Relaxed crystal structures

Gd2BeB2C2 (Cmmm), relaxed in r2SCAN:
{"group": "Cmmm", "cell": {"a": 3.424, "b": 14.526, "c": 3.704}, "sites": [["Gd", "4i", 0, 0.1373, 0], ["Be", "2c", 0.5, 0, 0.5], ["B", "4j", 0, 0.2834, 0.5], ["C", "4j", 0, 0.3879, 0.5]]}

GdIr4B4 (P42/n), relaxed in r2SCAN:
{"group": "P4_2/n", "origin": 2, "cell": {"a": 7.622, "c": 3.961}, "sites": [["Gd", "2b", 0.25, 0.25, 0.75], ["Ir", "8g", 0.5899, 0.1407, 0.1392], ["B", "8g", 0.5927, 0.0277, 0.6407]]}

GdMg2Rh5B2 (Cmmm), relaxed in r2SCAN:
{"group": "Cmmm", "cell": {"a": 13.867, "b": 13.186, "c": 3.02}, "sites": [["Gd", "4g", 0.1791, 0, 0], ["Mg", "4i", 0, 0.3262, 0], ["Mg", "4e", 0.25, 0.25, 0], ["Rh", "2d", 0, 0, 0.5], ["Rh", "2c", 0.5, 0, 0.5], ["Rh", "8q", 0.1001, 0.1817, 0.5], ["Rh", "8q", 0.3339, 0.1067, 0.5], ["B", "4i", 0, 0.1287, 0], ["B", "4g", 0.3794, 0, 0]]}

GdMg3Rh5B (P2/m), relaxed in r2SCAN:
{"group": "P2/m", "cell": {"a": 7.891, "b": 3.076, "c": 12.467, "beta": 96.28}, "sites": [["Gd", "2m", 0.0961, 0, 0.8014], ["B", "2m", 0.1928, 0, 0.0529], ["Mg", "2m", 0.4866, 0, 0.1378], ["Mg", "2m", 0.2053, 0, 0.5504], ["Mg", "2m", 0.6477, 0, 0.6524], ["Rh", "1b", 0, 0.5, 0], ["Rh", "1h", 0.5, 0.5, 0.5], ["Rh", "2n", 0.3264, 0.5, 0.9751], ["Rh", "2n", 0.2234, 0.5, 0.1792], ["Rh", "2n", 0.3687, 0.5, 0.7085], ["Rh", "2n", 0.9388, 0.5, 0.6179]]}

GdRh5Cd3B (P2/m), relaxed in r2SCAN:
{"group": "P2/m", "cell": {"a": 8.231, "b": 3.05, "c": 12.609, "beta": 92.69}, "sites": [["Gd", "2m", 0.1177, 0, 0.804], ["B", "2m", 0.183, 0, 0.0554], ["Cd", "2m", 0.483, 0, 0.1415], ["Cd", "2m", 0.2028, 0, 0.5483], ["Cd", "2m", 0.6602, 0, 0.6547], ["Rh", "1b", 0, 0.5, 0], ["Rh", "1h", 0.5, 0.5, 0.5], ["Rh", "2n", 0.3228, 0.5, 0.9816], ["Rh", "2n", 0.191, 0.5, 0.1785], ["Rh", "2n", 0.3716, 0.5, 0.7018], ["Rh", "2n", 0.9484, 0.5, 0.6264]]}

GdMg3Ir5B (P2/m), relaxed in r2SCAN:
{"group": "P2/m", "cell": {"a": 8.31, "b": 2.966, "c": 12.334, "beta": 91.45}, "sites": [["Gd", "2m", 0.1302, 0, 0.8035], ["B", "2m", 0.1855, 0, 0.056], ["Mg", "2m", 0.4665, 0, 0.1402], ["Mg", "2m", 0.2034, 0, 0.5528], ["Mg", "2m", 0.6648, 0, 0.6506], ["Ir", "1b", 0, 0.5, 0], ["Ir", "1h", 0.5, 0.5, 0.5], ["Ir", "2n", 0.3293, 0.5, 0.9778], ["Ir", "2n", 0.1855, 0.5, 0.1858], ["Ir", "2n", 0.3932, 0.5, 0.7001], ["Ir", "2n", 0.9401, 0.5, 0.6153]]}

Li3GdRh5B (P2/m), relaxed in r2SCAN:
{"group": "P2/m", "cell": {"a": 8.172, "b": 2.924, "c": 11.558, "beta": 89.29}, "sites": [["Gd", "2m", 0.1362, 0, 0.7947], ["B", "2m", 0.1912, 0, 0.0563], ["Li", "2m", 0.4464, 0, 0.1413], ["Li", "2m", 0.2287, 0, 0.5491], ["Li", "2m", 0.6703, 0, 0.6462], ["Rh", "1b", 0, 0.5, 0], ["Rh", "1h", 0.5, 0.5, 0.5], ["Rh", "2n", 0.337, 0.5, 0.9729], ["Rh", "2n", 0.1862, 0.5, 0.1916], ["Rh", "2n", 0.4098, 0.5, 0.7087], ["Rh", "2n", 0.955, 0.5, 0.6039]]}
